Relaxed point defects in CaSbCs (P4/nmm)

Each is one defect in a periodic cell, named by the atoms that it adds and removes. Nearby atoms may have rearranged, and its site needn't be the most stable one. Unless it was free, the lattice is the bulk crystal's, which may come from another functional.

Sb in place of one Cs atom (Ca16Cs15Sb17, charge -3, atomic moments summing to 0.4 μB), relaxed in r2SCAN+rVV10:
48
Lattice="0 10.8159 -8.736 10.8159 0 -8.736 -10.8159 0 -8.736" pbc="T T T"
Cs -0.96 9.862 -22.788
Cs 1.396 6.756 -20.695
Sb -1.369 4.066 -19.187
Sb -6.739 9.449 -19.186
Sb -1.48 9.311 -19.08
Sb 4.298 9.201 -19.022
Ca 1.397 9.649 -17.829
Ca 1.349 4.096 -17.565
Ca -4.021 4.06 -17.409
Ca -1.361 6.705 -17.4
Ca -6.749 6.807 -17.403
Ca -4.089 9.454 -17.406
Ca 4.105 6.683 -17.334
Ca 6.821 9.418 -17.34
Sb 1.355 1.352 -16.162
Sb 1.348 6.789 -15.872
Sb -4.056 6.757 -15.799
Sb 6.761 6.758 -15.641
Cs -6.833 3.969 -14.414
Cs -1.278 9.545 -14.411
Cs 3.993 9.539 -14.387
Cs 3.672 3.661 -14.057
Cs -0.903 3.6 -13.952
Cs -7.21 9.913 -13.95
Cs 6.765 1.305 -11.961
Cs -4.049 1.391 -11.962
Cs -4.054 6.758 -12.002
Cs 1.313 6.766 -11.958
Cs 6.762 6.758 -11.886
Sb 1.325 1.323 -11.377
Sb -6.744 4.065 -10.432
Sb -1.366 9.453 -10.43
Sb 4.185 4.202 -10.348
Sb -1.591 4.315 -10.284
Ca 3.817 1.302 -9.165
Ca -1.124 1.395 -9.152
Ca 1.307 3.857 -9.101
Ca -6.71 1.347 -8.824
Ca 9.417 1.355 -8.821
Ca 1.357 9.42 -8.827
Ca -4.116 4.098 -8.606
Ca -1.396 6.835 -8.596
Sb -4.015 1.346 -7.141
Sb 6.72 1.356 -7.143
Sb 1.361 6.725 -7.137
Sb 1.353 1.349 -7.019
Cs -1.286 3.982 -5.649
Cs 1.353 1.349 -3.133

Sb in place of one Ca atom (Ca15Cs16Sb17, charge -1), relaxed in r2SCAN+rVV10:
48
Lattice="0 10.8159 -8.736 10.8159 0 -8.736 -10.8159 0 -8.736" pbc="T T T"
Cs -1.356 9.428 -22.976
Cs 1.372 6.798 -20.696
Sb -6.777 9.411 -19.226
Sb -1.353 4.052 -19.083
Sb 4.077 9.429 -19.124
Sb -1.399 9.475 -19.077
Ca 1.379 3.936 -17.534
Ca 4.069 6.719 -17.472
Ca -6.755 6.79 -17.466
Ca -1.372 6.776 -17.472
Ca 1.363 9.428 -17.486
Ca -9.47 9.535 -17.51
Ca -4.055 4.082 -17.446
Ca 6.76 9.426 -17.447
Ca -4.166 9.679 -17.4
Sb 1.358 6.683 -15.88
Sb 6.747 6.694 -15.832
Sb -4.072 6.826 -15.846
Sb 1.211 1.314 -15.587
Cs 4.104 3.74 -14.378
Cs -6.702 9.757 -14.362
Cs -6.765 4.079 -14.326
Cs -1.337 4.055 -14.263
Cs -1.3 9.411 -14.255
Cs 4.055 9.431 -14.332
Cs 1.351 6.713 -11.977
Cs -4.135 1.352 -11.895
Cs -4.047 6.74 -11.947
Cs 6.742 6.767 -11.921
Cs 1.321 1.34 -11.776
Cs 6.824 1.347 -11.815
Sb -6.746 4.115 -10.495
Sb -1.391 4.033 -10.357
Sb 4.072 4.086 -10.394
Sb -1.361 9.448 -10.356
Sb -7.405 1.32 -9.085
Ca 4.11 1.348 -8.8
Ca 1.36 4.073 -8.753
Ca -1.274 1.35 -8.677
Ca 9.452 1.341 -8.726
Ca -4.15 3.848 -8.668
Ca -1.378 6.723 -8.736
Sb 1.468 1.342 -7.171
Sb 6.762 1.345 -7.084
Sb 1.355 6.804 -7.134
Sb -3.685 1.356 -6.811
Cs -1.305 4.12 -5.501
Cs 1.238 1.341 -3.366

Sb in place of one Ca atom (Ca15Cs16Sb17, charge -3), loosely relaxed in r2SCAN+rVV10:
48
Lattice="0 10.8159 -8.736 10.8159 0 -8.736 -10.8159 0 -8.736" pbc="T T T"
Cs -1.462 9.399 -22.944
Cs 1.274 6.885 -20.76
Sb -6.753 9.219 -19.299
Sb -1.329 4.004 -19.06
Sb -1.385 9.445 -19.054
Sb 4.063 9.416 -19.117
Ca -4.044 4.031 -17.46
Ca 4.059 6.627 -17.499
Ca -1.345 6.725 -17.461
Ca 1.369 9.392 -17.46
Ca 6.752 9.396 -17.459
Ca -4.194 9.638 -17.461
Ca -9.311 9.655 -17.465
Ca -1.383 1.308 -17.384
Ca 1.432 3.842 -17.392
Sb -4.058 6.794 -15.898
Sb 1.362 6.673 -15.83
Sb 6.753 6.676 -15.834
Sb 0.999 1.252 -15.476
Cs -6.752 4.091 -14.643
Cs -6.753 9.722 -14.364
Cs 4.06 9.345 -14.342
Cs 4.059 3.689 -14.248
Cs -1.428 4.004 -14.2
Cs -1.233 9.41 -14.211
Cs -3.935 6.867 -12.029
Cs -4.365 1.397 -11.859
Cs 1.363 6.717 -11.92
Cs 6.747 6.693 -11.922
Cs 1.264 1.31 -11.771
Cs 6.853 1.304 -11.77
Sb -6.747 4.582 -11.044
Sb 4.061 3.993 -10.352
Sb -1.369 4.006 -10.311
Sb -1.309 9.449 -10.313
Sb -6.773 2.454 -9.136
Ca 4.065 1.292 -8.767
Ca 4.06 6.745 -8.788
Ca -4.148 3.842 -8.663
Ca 1.351 4.035 -8.724
Ca -1.353 6.727 -8.72
Ca -1.311 1.308 -8.65
Sb 1.363 6.801 -7.166
Sb 1.424 1.299 -7.097
Sb 6.702 1.301 -7.083
Sb -3.695 1.253 -6.75
Cs -1.277 4.017 -5.478
Cs 1.654 1.427 -3.147

Sb in place of one Ca atom (Ca15Cs16Sb17, charge -5), relaxed in r2SCAN+rVV10:
48
Lattice="0 10.8159 -8.736 10.8159 0 -8.736 -10.8159 0 -8.736" pbc="T T T"
Cs -1.388 9.387 -22.969
Cs 1.286 6.812 -20.72
Sb 4.06 9.516 -19.081
Sb -1.237 4.019 -19.019
Sb -1.461 9.498 -19.02
Ca 4.058 6.737 -17.604
Ca 1.832 3.583 -17.473
Ca -4.02 4.085 -17.472
Ca -1.35 6.76 -17.474
Ca 1.323 9.435 -17.474
Ca 6.798 9.431 -17.474
Ca -8.983 9.939 -17.475
Ca -4.532 9.94 -17.475
Ca -1.33 1.354 -17.342
Sb 1.393 6.649 -15.931
Sb 6.724 6.647 -15.934
Sb -4.088 6.868 -15.924
Sb 0.854 1.352 -15.265
Cs -6.758 4.202 -14.551
Cs 4.06 9.314 -14.55
Cs 4.054 3.654 -14.214
Cs -1.398 4.123 -14.228
Cs -1.299 9.388 -14.227
Cs -6.753 9.829 -14.219
Cs -4.427 1.349 -11.995
Cs 1.292 6.718 -11.981
Cs 6.829 6.701 -11.987
Cs -3.978 6.792 -11.973
Cs 1.21 1.347 -11.652
Cs 6.914 1.348 -11.649
Sb -6.763 4.555 -10.949
Sb 4.063 8.962 -10.947
Sb -1.456 4.013 -10.278
Sb 4.063 4.001 -10.347
Sb -1.233 9.503 -10.279
Ca 4.067 6.778 -8.867
Sb -6.756 1.353 -8.735
Ca 4.06 1.352 -8.738
Ca -4.533 3.58 -8.736
Ca 1.329 4.08 -8.738
Ca -1.349 6.759 -8.739
Ca -1.362 1.345 -8.606
Sb 1.396 6.868 -7.2
Sb 1.414 1.349 -7.123
Sb 6.71 1.35 -7.128
Sb -3.553 1.345 -6.53
Cs -1.309 4.13 -5.497
Cs 1.718 1.356 -3.254

Sb in place of one Ca atom (Ca15Cs16Sb17, charge -2, atomic moments summing to 0.4 μB), relaxed in r2SCAN+rVV10:
48
Lattice="0 10.8159 -8.736 10.8159 0 -8.736 -10.8159 0 -8.736" pbc="T T T"
Cs -1.399 9.388 -22.96
Cs 1.398 6.8 -20.717
Sb -6.714 9.247 -19.346
Sb -1.321 4.045 -19.109
Sb -1.388 9.461 -19.075
Sb 4.088 9.468 -19.136
Ca -1.315 1.346 -17.465
Ca 1.439 3.964 -17.53
Ca -4.03 4.058 -17.471
Ca 4.073 6.75 -17.514
Ca -1.353 6.758 -17.484
Ca 1.368 9.437 -17.49
Ca 6.787 9.445 -17.472
Ca -9.358 9.557 -17.534
Ca -4.185 9.619 -17.454
Sb 1.368 6.715 -15.875
Sb 6.759 6.705 -15.871
Sb -4.06 6.801 -15.865
Sb 0.985 1.342 -15.369
Cs 4.05 3.717 -14.375
Cs -6.745 4.113 -14.371
Cs 4.077 9.393 -14.378
Cs -6.752 9.792 -14.388
Cs -1.296 9.444 -14.269
Cs -1.416 4.101 -14.224
Cs 1.397 6.706 -11.979
Cs 6.769 6.705 -11.968
Cs -4.034 6.787 -11.96
Cs -4.249 1.336 -11.865
Cs 6.852 1.34 -11.852
Cs 1.317 1.343 -11.663
Sb -6.721 4.24 -10.59
Sb 4.087 4.03 -10.397
Sb -1.315 9.465 -10.367
Sb -1.386 4.042 -10.336
Ca 4.107 1.341 -8.761
Ca 1.369 4.066 -8.752
Ca -1.345 6.749 -8.75
Ca 4.074 6.755 -8.785
Ca -1.309 1.344 -8.693
Ca -4.184 3.882 -8.713
Sb -7.71 1.366 -8.631
Sb 1.434 1.343 -7.154
Sb 6.776 1.343 -7.091
Sb 1.376 6.792 -7.143
Sb -3.755 1.344 -6.88
Cs -1.312 4.075 -5.536
Cs 1.495 1.347 -3.312

Sb in place of one Ca atom (Ca15Cs16Sb17, charge -4, atomic moments summing to 0.3 μB), relaxed in r2SCAN+rVV10:
48
Lattice="0 10.8159 -8.736 10.8159 0 -8.736 -10.8159 0 -8.736" pbc="T T T"
Cs -1.363 9.365 -22.971
Cs 1.305 6.745 -20.692
Sb 4.061 9.451 -19.096
Sb -1.267 4.019 -19.011
Sb -1.461 9.502 -19.027
Ca 4.055 6.684 -17.573
Ca -4.039 4.083 -17.456
Ca -1.375 6.77 -17.469
Ca 1.327 9.417 -17.481
Ca 6.795 9.419 -17.481
Ca -9.009 9.969 -17.51
Ca -4.498 9.958 -17.503
Ca 1.649 3.684 -17.416
Ca -1.355 1.336 -17.339
Sb 1.377 6.652 -15.918
Sb 6.738 6.653 -15.928
Sb -4.1 6.877 -15.907
Sb 0.909 1.336 -15.311
Cs -6.754 4.165 -14.548
Cs 4.06 9.326 -14.525
Cs 4.057 3.684 -14.237
Cs -1.393 4.102 -14.218
Cs -1.329 9.37 -14.236
Cs -6.757 9.748 -14.241
Cs -4.31 1.334 -12.004
Cs -3.996 6.732 -11.951
Cs 1.309 6.731 -11.964
Cs 6.811 6.718 -11.971
Cs 1.228 1.347 -11.675
Cs 6.893 1.343 -11.68
Sb -6.762 4.358 -10.858
Sb 4.064 9.032 -10.863
Sb 4.063 4.002 -10.351
Sb -1.426 4.017 -10.27
Sb -1.235 9.502 -10.291
Sb -6.758 1.724 -8.964
Ca 4.06 1.327 -8.765
Ca 4.064 6.775 -8.848
Ca -4.347 3.683 -8.68
Ca 1.347 4.081 -8.72
Ca -1.318 6.77 -8.731
Ca -1.342 1.334 -8.601
Sb 1.41 6.877 -7.177
Sb 1.422 1.331 -7.129
Sb 6.699 1.333 -7.127
Sb -3.603 1.332 -6.573
Cs -1.312 4.11 -5.487
Cs 1.601 1.349 -3.273

Cs in place of one Sb atom (Ca16Cs17Sb15, charge +2), relaxed in r2SCAN+rVV10:
48
Lattice="0 10.8159 -8.736 10.8159 0 -8.736 -10.8159 0 -8.736" pbc="T T T"
Cs -1.392 8.739 -23.041
Cs 1.465 6.732 -20.729
Sb -1.306 9.512 -19.257
Sb -1.305 4.056 -19.155
Sb -6.813 9.486 -19.116
Sb 4.179 9.468 -19.1
Ca -1.318 6.826 -17.624
Ca -4.03 9.51 -17.592
Ca 1.406 9.49 -17.568
Ca -3.965 4.074 -17.452
Ca 1.339 4.09 -17.504
Ca 4.092 6.754 -17.516
Ca 6.846 9.443 -17.45
Sb 6.799 6.667 -15.933
Sb -4.017 6.849 -15.933
Sb 1.38 6.801 -15.918
Cs -6.76 4.112 -14.32
Cs 4.225 4.19 -14.3
Cs -1.399 4.829 -14.284
Cs -6.576 9.318 -14.293
Cs 4.045 9.408 -14.326
Cs -1.315 9.533 -14.32
Cs -1.188 1.359 -13.277
Cs -4.612 1.342 -11.952
Cs 6.842 1.35 -11.991
Cs 6.726 6.717 -11.962
Cs 1.473 6.786 -11.985
Cs 2.068 1.347 -11.905
Cs -4.101 6.784 -11.939
Sb -1.306 4.01 -10.499
Sb -6.812 4.026 -10.369
Sb 4.183 4.047 -10.368
Sb -1.308 9.458 -10.407
Ca -1.314 6.694 -8.876
Ca -1.321 1.346 -8.798
Ca 9.505 1.351 -8.828
Ca -4.034 3.998 -8.845
Ca 1.413 4.025 -8.828
Ca 4.094 6.76 -8.784
Ca 1.344 9.42 -8.769
Ca -6.814 1.348 -8.704
Ca 4.183 1.35 -8.661
Sb -4.071 1.345 -7.159
Sb 1.402 1.348 -7.181
Sb 1.383 6.712 -7.178
Sb 6.894 1.35 -7.056
Cs -1.312 3.983 -5.589
Cs 1.345 1.35 -3.303

Cs in place of one Sb atom (Ca16Cs17Sb15, charge +4), relaxed in r2SCAN+rVV10:
48
Lattice="0 10.8159 -8.736 10.8159 0 -8.736 -10.8159 0 -8.736" pbc="T T T"
Cs -1.485 8.692 -22.982
Cs 1.485 6.875 -20.766
Sb -1.325 4.059 -19.157
Sb -1.294 9.514 -19.233
Sb -6.811 9.499 -19.115
Sb 4.187 9.469 -19.075
Ca 1.337 4.329 -17.706
Ca -1.34 6.853 -17.586
Ca -3.997 9.506 -17.58
Ca -6.706 6.749 -17.487
Ca 4.113 6.768 -17.49
Ca 1.416 9.476 -17.535
Ca -3.99 4.104 -17.399
Ca 6.823 9.408 -17.405
Sb 6.795 6.644 -15.908
Sb 1.375 6.776 -15.885
Sb -4.02 6.872 -15.911
Cs -6.797 4.131 -14.306
Cs 4.321 4.233 -14.254
Cs -6.503 9.285 -14.265
Cs 4.022 9.381 -14.304
Cs -1.298 9.543 -14.312
Cs -1.479 4.821 -14.25
Cs -1.145 1.349 -13.23
Cs 6.738 1.345 -12.034
Cs -4.592 1.352 -12.022
Cs 1.482 6.642 -12.03
Cs 6.723 6.709 -11.907
Cs -4.101 6.801 -11.933
Cs 2.063 1.355 -11.72
Sb -1.293 4.002 -10.499
Sb -6.808 4.02 -10.378
Sb -1.333 9.451 -10.424
Sb 4.19 4.052 -10.332
Ca 9.25 1.345 -9.037
Ca 1.329 9.187 -8.976
Ca -6.583 1.354 -8.869
Ca -1.344 6.664 -8.853
Ca -1.311 1.351 -8.781
Ca -3.998 4.012 -8.845
Ca 1.415 4.043 -8.798
Ca 4.213 1.351 -8.616
Sb 1.416 1.351 -7.202
Sb -4.067 1.349 -7.141
Sb 1.373 6.745 -7.148
Sb 6.941 1.348 -7.027
Cs -1.303 3.979 -5.573
Cs 1.343 1.35 -3.394

Cs in place of one Sb atom (Ca16Cs17Sb15, charge +3, atomic moments summing to 0.2 μB), relaxed in r2SCAN+rVV10:
48
Lattice="0 10.8159 -8.736 10.8159 0 -8.736 -10.8159 0 -8.736" pbc="T T T"
Cs -1.44 8.715 -23.005
Cs 1.469 6.78 -20.742
Sb -1.303 9.512 -19.251
Sb -1.307 4.054 -19.149
Sb -6.815 9.495 -19.11
Sb 4.183 9.468 -19.094
Ca 1.341 4.194 -17.582
Ca -1.329 6.839 -17.609
Ca -4.015 9.507 -17.588
Ca 1.409 9.487 -17.561
Ca 4.099 6.764 -17.506
Ca -3.978 4.087 -17.435
Ca 6.835 9.43 -17.43
Sb 6.795 6.657 -15.923
Sb 1.376 6.793 -15.904
Sb -4.021 6.857 -15.926
Cs -6.773 4.116 -14.317
Cs 4.273 4.227 -14.281
Cs -1.443 4.827 -14.259
Cs -6.534 9.284 -14.279
Cs 4.035 9.403 -14.319
Cs -1.308 9.54 -14.315
Cs -1.17 1.355 -13.25
Cs -4.608 1.347 -11.985
Cs 6.805 1.348 -12.008
Cs 1.47 6.739 -12.003
Cs 6.726 6.716 -11.938
Cs -4.097 6.79 -11.931
Cs 2.077 1.347 -11.847
Sb -1.304 4.007 -10.504
Sb -6.812 4.022 -10.367
Sb 4.183 4.049 -10.36
Sb -1.312 9.459 -10.405
Ca 9.395 1.349 -8.91
Ca -1.327 6.679 -8.865
Ca -6.712 1.35 -8.772
Ca -1.317 1.349 -8.796
Ca -4.017 4.004 -8.842
Ca 1.411 4.029 -8.823
Ca 4.101 6.753 -8.775
Ca 1.34 9.322 -8.847
Ca 4.194 1.351 -8.646
Sb -4.074 1.345 -7.15
Sb 1.407 1.349 -7.193
Sb 1.381 6.723 -7.167
Sb 6.914 1.352 -7.042
Cs -1.305 3.976 -5.582
Cs 1.346 1.351 -3.35

Cs in place of one Sb atom (Ca16Cs17Sb15, charge +1, atomic moments summing to 0.2 μB), loosely relaxed in r2SCAN+rVV10:
48
Lattice="0 10.8159 -8.736 10.8159 0 -8.736 -10.8159 0 -8.736" pbc="T T T"
Cs -1.362 8.685 -22.99
Cs 1.461 6.723 -20.726
Sb -1.321 9.523 -19.262
Sb -1.32 4.084 -19.225
Sb -6.818 9.466 -19.124
Sb 4.193 9.47 -19.097
Ca -1.316 6.83 -17.632
Ca -4.045 9.503 -17.599
Ca 1.4 9.515 -17.595
Ca -1.203 1.415 -17.471
Ca -3.933 4.065 -17.455
Ca 4.071 6.759 -17.518
Ca 1.265 4.074 -17.408
Ca -9.469 9.432 -17.413
Ca 6.867 9.458 -17.438
Sb 6.784 6.668 -15.948
Sb -4.021 6.843 -15.945
Sb 1.377 6.871 -15.919
Cs -6.759 4.096 -14.314
Cs 4.162 4.182 -14.322
Cs -6.583 9.283 -14.285
Cs 4.048 9.42 -14.325
Cs -1.316 9.541 -14.321
Cs -1.382 4.926 -14.202
Cs -1.112 1.387 -13.437
Cs 2.089 1.331 -11.987
Cs 6.876 1.354 -11.979
Cs 6.725 6.694 -11.975
Cs 1.474 6.796 -11.975
Cs -4.525 1.342 -11.931
Cs -4.112 6.801 -11.929
Sb -1.329 3.991 -10.492
Sb 4.198 4.036 -10.382
Sb -1.294 9.475 -10.383
Sb -6.843 4.02 -10.342
Ca 1.411 3.993 -8.867
Ca -1.312 6.688 -8.879
Ca -1.332 1.339 -8.808
Ca -4.06 3.994 -8.845
Ca 4.093 6.743 -8.796
Ca -6.883 1.32 -8.684
Ca 4.175 1.352 -8.674
Sb -4.09 1.339 -7.167
Sb 1.396 1.348 -7.18
Sb 1.387 6.639 -7.196
Sb 6.874 1.349 -7.07
Cs -1.317 3.972 -5.633
Cs 1.342 1.357 -3.269

Cs in place of one Ca atom (Ca15Cs17Sb16, charge -1), relaxed in r2SCAN+rVV10:
48
Lattice="0 10.8159 -8.736 10.8159 0 -8.736 -10.8159 0 -8.736" pbc="T T T"
Cs -1.39 9.441 -22.985
Cs 1.337 6.795 -20.695
Sb -6.759 9.179 -19.297
Sb -1.341 4.052 -19.099
Sb -1.356 9.464 -19.105
Sb 4.06 9.498 -19.124
Ca 1.376 4.035 -17.473
Ca -1.35 6.76 -17.474
Ca 4.06 6.799 -17.495
Ca -9.445 9.479 -17.473
Ca -4.069 9.48 -17.473
Ca 1.356 9.466 -17.474
Ca 6.764 9.465 -17.473
Sb 1.358 6.75 -15.847
Sb -4.056 6.766 -15.843
Sb 6.762 6.751 -15.846
Sb 1.071 1.35 -15.648
Cs 4.064 4.003 -14.274
Cs -6.758 4.079 -14.339
Cs -1.39 4.076 -14.251
Cs 4.06 9.434 -14.338
Cs -6.76 9.508 -14.272
Cs -1.306 9.442 -14.248
Cs 1.34 6.713 -11.963
Cs 6.782 6.717 -11.96
Cs -4.031 6.8 -11.962
Cs -4.096 1.35 -11.94
Cs 6.791 1.347 -11.869
Cs 1.329 1.351 -11.871
Sb -6.755 4.334 -10.565
Sb 4.061 4.017 -10.394
Sb -1.354 4.052 -10.362
Sb -1.341 9.463 -10.367
Ca 4.06 6.711 -8.758
Ca -1.298 1.347 -8.715
Ca 9.42 1.347 -8.716
Cs -6.756 1.351 -8.735
Ca 4.058 1.352 -8.738
Ca -4.071 4.038 -8.739
Ca 1.361 4.049 -8.736
Ca 6.759 4.051 -8.737
Ca -1.348 6.76 -8.738
Sb 1.395 1.349 -7.08
Sb 6.724 1.35 -7.084
Sb 1.358 6.764 -7.109
Sb -3.768 1.352 -6.914
Cs -1.305 4.075 -5.51
Cs 1.406 1.345 -3.201

Ca in place of one Sb atom (Ca17Cs16Sb15, charge +3), relaxed in r2SCAN+rVV10:
48
Lattice="0 10.8159 -8.736 10.8159 0 -8.736 -10.8159 0 -8.736" pbc="T T T"
Cs -1.508 8.775 -22.745
Cs 1.466 6.858 -20.664
Sb -1.322 4.22 -19.237
Sb -6.771 9.48 -19.109
Sb -1.277 9.519 -19.061
Sb 4.159 9.492 -19.011
Ca 1.328 4.169 -17.636
Ca -1.328 6.852 -17.471
Ca -4.026 9.482 -17.506
Ca -3.94 4.145 -17.421
Ca -6.727 6.766 -17.448
Ca 4.091 6.753 -17.441
Ca 6.874 9.372 -17.418
Ca 1.427 9.457 -17.41
Sb 1.374 6.699 -15.818
Sb 6.775 6.685 -15.817
Sb -4.044 6.83 -15.818
Ca -0.489 1.375 -15.426
Cs 4.122 4.196 -14.254
Cs -1.323 9.53 -14.3
Cs -6.726 4.132 -14.234
Cs -6.68 9.314 -14.244
Cs 4.088 9.395 -14.241
Cs -1.508 4.776 -13.987
Cs 6.32 1.356 -12.151
Cs -3.914 1.347 -11.962
Cs 1.477 6.663 -11.924
Cs 6.664 6.701 -11.877
Cs -4.155 6.809 -11.857
Cs 1.481 1.354 -11.642
Sb -1.322 9.284 -10.494
Sb -6.768 4.038 -10.361
Sb -1.277 3.991 -10.317
Sb 4.158 4.023 -10.277
Ca 9.068 1.343 -9.776
Ca 1.328 9.353 -8.893
Ca -6.688 1.348 -8.836
Ca -4.024 4.029 -8.759
Ca 1.429 4.06 -8.67
Ca -1.323 6.658 -8.728
Ca -1.304 1.346 -8.641
Ca 4.232 1.349 -8.611
Sb -4.11 1.345 -7.138
Sb 1.48 1.349 -7.101
Sb 7.257 1.348 -7.149
Sb 1.375 6.819 -7.081
Cs -1.32 3.986 -5.565
Cs 1.538 1.351 -3.336

Ca in place of one Sb atom (Ca17Cs16Sb15, charge +5), loosely relaxed in r2SCAN+rVV10:
48
Lattice="0 10.8159 -8.736 10.8159 0 -8.736 -10.8159 0 -8.736" pbc="T T T"
Cs -1.364 9.126 -22.806
Cs 1.467 6.854 -20.683
Sb -6.62 9.44 -19.053
Sb -1.201 9.442 -19.005
Sb 4.408 9.627 -19.032
Sb -1.258 3.797 -18.875
Ca 1.529 4.352 -17.663
Ca -6.549 6.675 -17.463
Ca 4.277 6.845 -17.457
Ca -1.225 6.787 -17.362
Ca -3.895 9.447 -17.383
Ca 1.522 9.492 -17.407
Ca -3.908 4.126 -17.179
Ca 6.91 9.381 -17.146
Ca -1.071 1.349 -17.022
Sb 1.517 6.781 -15.814
Sb 6.937 6.714 -15.702
Sb -3.883 6.79 -15.726
Cs -6.496 8.781 -14.162
Cs -6.682 4.022 -14.135
Cs -1.377 4.386 -14.075
Cs 4.299 4.76 -14.142
Cs 4.124 9.499 -14.131
Cs -1.279 9.581 -14.12
Cs 4.428 1.362 -13.026
Cs -3.793 1.351 -11.96
Cs 1.435 6.666 -11.929
Cs 7.005 6.655 -11.771
Cs -3.807 6.865 -11.786
Cs 1.095 1.355 -11.653
Ca 7.254 1.319 -10.541
Sb 4.382 3.9 -10.295
Sb -6.61 4.089 -10.319
Sb -1.21 4.076 -10.268
Sb -1.267 9.708 -10.128
Ca -6.35 1.358 -8.951
Ca 1.52 9.17 -8.918
Ca 1.512 4.027 -8.663
Ca -1.268 1.351 -8.609
Ca -3.898 4.066 -8.636
Ca -1.225 6.727 -8.614
Ca 4.152 1.354 -8.477
Sb 1.526 6.741 -7.075
Sb -3.976 1.342 -6.999
Sb 1.436 1.349 -7.036
Sb 6.982 1.354 -7.049
Cs -1.291 3.928 -5.377
Cs 1.421 1.35 -3.238

Ca in place of one Sb atom (Ca17Cs16Sb15, charge -1, atomic moments summing to 0.5 μB), loosely relaxed in r2SCAN+rVV10:
48
Lattice="0 10.8159 -8.736 10.8159 0 -8.736 -10.8159 0 -8.736" pbc="T T T"
Cs -1.571 9.245 -22.91
Cs 1.342 6.841 -20.723
Sb -1.4 4.102 -19.278
Sb -6.711 9.413 -19.28
Sb -1.353 9.46 -19.05
Sb 4.06 9.459 -19.06
Ca 1.322 4.037 -17.597
Ca -1.346 6.723 -17.51
Ca 4.048 6.723 -17.504
Ca -4.091 9.467 -17.51
Ca 6.798 9.474 -17.505
Ca 1.352 9.419 -17.417
Sb 1.348 6.724 -15.85
Sb -4.055 6.758 -15.866
Sb 6.761 6.761 -15.881
Ca 1.348 1.34 -15.201
Cs -6.745 4.069 -14.344
Cs -1.367 9.447 -14.343
Cs 4.066 9.454 -14.342
Cs -1.514 4.218 -14.219
Cs 4.284 4.283 -14.169
Cs -6.601 9.299 -14.219
Cs -3.969 1.339 -11.987
Cs 6.678 1.358 -11.986
Cs 1.363 6.673 -11.986
Cs 6.765 6.758 -11.956
Cs -4.053 6.758 -11.92
Cs 1.355 1.351 -11.393
Sb -6.741 4.072 -10.503
Sb -1.368 9.444 -10.507
Sb -1.354 4.057 -10.325
Sb 4.058 4.055 -10.315
Ca -6.776 1.318 -8.86
Ca 9.487 1.378 -8.857
Ca 1.382 9.485 -8.853
Ca -4.089 4.045 -8.767
Ca 6.795 4.049 -8.774
Ca -1.34 6.794 -8.768
Ca 4.053 6.793 -8.775
Ca -1.395 1.35 -8.681
Ca 4.101 1.35 -8.68
Ca 1.353 4.097 -8.681
Sb -4.091 1.346 -7.113
Sb 1.352 1.351 -7.117
Sb 6.796 1.357 -7.113
Sb 1.359 6.792 -7.114
Cs -1.359 4.061 -5.606
Cs 1.356 1.346 -3.346

Ca in place of one Sb atom (Ca17Cs16Sb15, charge -3), relaxed in r2SCAN+rVV10:
48
Lattice="0 10.8159 -8.736 10.8159 0 -8.736 -10.8159 0 -8.736" pbc="T T T"
Cs -1.578 9.229 -22.898
Cs 1.354 6.858 -20.744
Sb -1.4 4.104 -19.269
Sb -6.709 9.411 -19.268
Sb -1.367 9.445 -19.042
Sb 4.068 9.452 -19.049
Ca -1.274 1.366 -17.523
Ca 1.34 3.978 -17.528
Ca -1.33 6.711 -17.502
Ca 4.04 6.724 -17.518
Ca 1.352 9.447 -17.457
Ca -9.449 9.538 -17.522
Ca -4.101 9.483 -17.501
Ca 6.795 9.481 -17.514
Sb -4.056 6.759 -15.905
Sb 1.368 6.788 -15.877
Sb 6.761 6.76 -15.905
Ca 1.355 1.354 -15.061
Cs -6.736 4.082 -14.37
Cs -1.378 9.436 -14.368
Cs 4.057 9.462 -14.371
Cs -1.552 4.267 -14.156
Cs 4.278 4.299 -14.159
Cs -6.563 9.251 -14.154
Cs 6.657 1.349 -12.007
Cs -3.948 1.352 -12.008
Cs 1.35 6.654 -12.007
Cs -4.056 6.761 -11.984
Cs 6.765 6.758 -11.945
Cs 1.353 1.349 -11.453
Sb -6.715 4.095 -10.529
Sb -1.391 9.421 -10.526
Sb -1.362 4.063 -10.31
Sb 4.075 4.068 -10.306
Ca -6.833 1.336 -8.787
Ca -4.088 4.037 -8.776
Ca 6.808 4.032 -8.765
Ca -1.333 6.792 -8.78
Ca 4.036 6.803 -8.768
Ca -1.366 1.347 -8.72
Ca 4.072 1.352 -8.719
Ca 1.356 4.068 -8.721
Sb 1.352 1.349 -7.135
Sb 6.732 1.335 -7.138
Sb -4.025 1.364 -7.137
Sb 1.339 6.727 -7.141
Cs -1.349 4.053 -5.634
Cs 1.358 1.343 -3.275
